Tetragonal RbSn2PCl6 from first principles

RbSn2PCl6 was derived from RbZr2PCl6 (P4/mmm; itself a randomly generated crystal) by replacing Zr by Sn.

GPAW relaxed the cell in PBEsol, with GPAW's PBE PAW data sets, plane waves to 550 eV, Gaussian smearing of 0.1 eV. A copy was also relaxed with the machine-learned potential PET-OMat-S.

Computing times, on virtual CPUs of a shared server
Method | k-points | One run
PBEsol (GPAW) | 7×7×4 | 1.7 min on 6 CPUs
PET-OMat-S | n/a | under 1 s on 1 CPU
One run is the wall time to compute the 10-atom cell from scratch, at fixed geometry with those k-points, plus any analysis of its bands, orbitals and charges, which differs between methods.

The density of states is a broadened average over interpolated bands, and can be 20% or more from the value at the Fermi level itself. The formation energy's elemental references include orthorhombic P.

data_RbSn2PCl6
_symmetry_space_group_name_H-M 'P4/mmm'
_symmetry_Int_Tables_number 123
_cell_length_a 5.277
_cell_length_b 5.277
_cell_length_c 10.76
_cell_angle_alpha 90
_cell_angle_beta 90
_cell_angle_gamma 90
loop_
_atom_site_label
_atom_site_fract_x
_atom_site_fract_y
_atom_site_fract_z
P1 0.5 0.5 0
Cl1 0 0.5 0.2727
Cl2 0 0 0
Cl3 0 0 0.5
Rb1 0.5 0.5 0.5
Sn1 0 0 0.2471

Property | Method and value
Formation energy (eV/atom) | PBEsol gives −0.627, PET-OMat-S gives −0.899
Volume per atom (Å³) | PBEsol gives 29.96, PET-OMat-S gives 32.04
Bulk modulus (GPa) | PET-OMat-S gives 25
Density of states at E_F (states/eV per atom) | PBEsol gives 1.42

It has no band gap in PBEsol, and the states at the Fermi level are mainly P p.

At 0 K, PET-OMat-S finds no imaginary vibration in a supercell of 40 atoms.